Relaxed surfaces of MnGeO3 (R-3)

Miller indices refer to the conventional cell with roughly a = 5.0 Å, c = 14.3 Å. A slab's termination, or an adsorbate's site, needn't be the most stable one. Unless it was free, the lattice is the bulk crystal's, which may come from another functional.

A (01-12) slab (6 Ge, 6 Mn and 18 O atoms), relaxed in r2SCAN+rVV10+U:
30
Lattice="5.011 0 0 0 5.5847 0 0 0 24.219" pbc="T T F"
O 4.486 3.022 7.174
O 3.472 0.425 7.453
Mn 2.723 3.939 7.542
Ge 4.944 1.453 7.875
O 1.018 5.553 8.212
O 1.593 2.353 8.433
Ge 2.521 0.849 9.047
Mn 0.074 3.961 9.194
O 4.125 1.738 9.502
O 3.133 4.666 9.645
O 1.86 0.841 10.808
O 0.894 3.804 11.122
Mn 0.026 1.689 11.337
Ge 2.511 4.701 11.406
O 3.499 3.261 12.063
O 4.017 0.076 12.157
Ge 5.006 4.221 12.813
Mn 2.479 1.648 12.882
O 1.611 5.118 13.098
O 0.645 2.496 13.412
O 4.383 4.256 14.575
O 3.391 1.599 14.718
Mn 2.431 4.96 15.025
Ge 4.995 2.488 15.172
O 0.912 0.984 15.787
O 1.487 3.368 16.008
Ge 2.572 1.884 16.344
Mn 4.793 4.982 16.677
O 4.044 2.911 16.767
O 3.03 0.315 17.045

A (01-12) slab (10 Ge, 10 Mn and 30 O atoms), relaxed in r2SCAN+rVV10+U with the first 20 atoms held:
50
Lattice="5.011 0 0 0 5.5847 0 0 0 31.643" pbc="T T F"
O 4.021 0.078 12.176
Ge 0 4.203 12.799
Mn 2.506 1.665 12.953
O 1.612 5.106 13.097
O 0.622 2.456 13.367
O 4.39 4.217 14.564
O 3.399 1.568 14.834
Mn 2.506 5.008 14.978
Ge 0 2.47 15.132
O 0.99 1.01 15.755
O 1.515 3.415 15.888
Ge 2.506 1.955 16.511
Mn 0 5.002 16.665
O 4.117 2.857 16.809
O 3.127 0.208 17.079
O 1.884 1.969 18.276
O 0.894 4.904 18.546
Mn 0 2.76 18.69
Ge 2.506 0.222 18.844
O 3.496 4.347 19.467
O 4.49 3.019 7.17
O 3.479 0.421 7.452
Mn 2.727 3.939 7.543
Ge 4.95 1.45 7.871
O 1.025 5.551 8.211
O 1.599 2.35 8.429
Ge 2.528 0.848 9.049
Mn 0.076 3.959 9.188
O 4.132 1.739 9.497
O 3.14 4.666 9.649
O 1.875 0.846 10.81
O 0.892 3.812 11.114
Mn 0.037 1.672 11.327
Ge 2.512 4.71 11.409
O 3.491 3.259 12.064
O 4.025 1.166 19.579
Ge 5.005 5.3 20.234
Mn 2.468 2.753 20.316
O 1.613 0.613 20.528
O 0.63 3.579 20.832
O 4.376 5.344 21.994
O 3.385 2.686 22.146
Mn 2.429 0.466 22.455
Ge 4.989 3.577 22.594
O 0.907 2.074 23.213
O 1.481 4.458 23.431
Ge 2.566 2.975 23.771
Mn 4.789 0.485 24.1
O 4.038 4.004 24.191
O 3.027 1.405 24.472
